Relaxed structures from a DFT study of an ordered monolayer of the carboxylic acid C19H38O2 (R-COOH → RCOO* + ½ H2, R = octadecyl) on bare Ir(111)

They can include metastable forms, forms that only their symmetry keeps from distorting, and reference structures, such as a clean host or a free molecule. Many lattices were held, and may come from another functional. Learned potentials proposed many of the starting structures, and made any amorphous part.

A slab (19 C, 37 H, 16 Ir and 2 O atoms), relaxed in rev-vdW-DF2 with the first 8 atoms held:
74
Lattice="-5.4218 0 0 0 -4.6954 0 0 0 54" pbc="T T F"
Ir -2.711 -3.13 1
Ir 0 -3.13 1
Ir -4.066 -0.783 1
Ir -1.355 -0.783 1
Ir -4.066 -3.913 3.214
Ir -1.355 -3.913 3.214
Ir -2.711 -1.565 3.214
Ir 0 -1.565 3.214
Ir -4.067 -2.343 5.424
Ir -1.353 -2.342 5.423
Ir -2.71 -0.002 5.429
Ir -5.419 -0.013 5.459
Ir -5.421 -3.136 7.593
Ir -2.712 -3.14 7.577
Ir -4.062 -0.794 7.673
Ir -1.359 -0.792 7.659
O -3.838 -0.907 9.786
O -1.555 -0.869 9.751
C -2.685 -1.019 10.329
H -0.879 -2.631 11.477
C -2.649 -1.436 11.785
H -3.415 -2.225 11.896
C -1.275 -1.935 12.24
H -0.563 -1.089 12.266
H -3.001 -0.588 12.404
H -4.913 -3.736 13.24
H -2.007 -3.506 13.533
C -1.319 -2.641 13.594
C -5.364 -3.126 14.05
H -4.693 -2.254 14.185
H -1.748 -1.969 14.364
H -3.53 -0.291 14.983
H -0.626 -0.135 15.193
C -5.396 -3.948 15.338
C -4.012 -4.409 15.798
H -3.365 -3.526 15.965
H -0.448 -3.353 16.144
H -2.16 -1.577 16.729
H -4.68 -1.459 16.893
C -4.046 -0.568 17.066
C -2.662 -1.012 17.54
H -2.03 -0.12 17.719
H -4.544 -4.694 17.876
H -0.803 -2.866 18.482
H -3.324 -2.768 18.62
C -2.7 -1.871 18.803
C -1.317 -2.306 19.289
H -0.693 -1.41 19.474
H -3.211 -1.31 19.611
H -4.886 -4.168 20.231
H -1.985 -4.062 20.366
C -1.358 -3.167 20.551
C -5.399 -3.606 21.038
H -4.772 -2.711 21.224
H -1.87 -2.606 21.359
H -3.552 -0.774 21.994
H -0.651 -0.664 22.114
C -0.024 -4.465 22.301
C -4.068 -0.208 22.796
H -3.441 -4.009 22.982
H -0.539 -3.902 23.104
H -2.232 -2.075 23.767
H -4.749 -1.957 23.874
C -4.123 -1.063 24.062
C -2.747 -1.502 24.563
H -2.118 -0.608 24.743
H -4.64 -0.498 24.862
H -0.87 -3.325 25.551
H -3.418 -3.245 25.653
C -2.8 -2.346 25.837
C -1.414 -2.764 26.33
H -0.801 -1.884 26.586
H -3.32 -1.776 26.63
H -1.473 -3.405 27.224
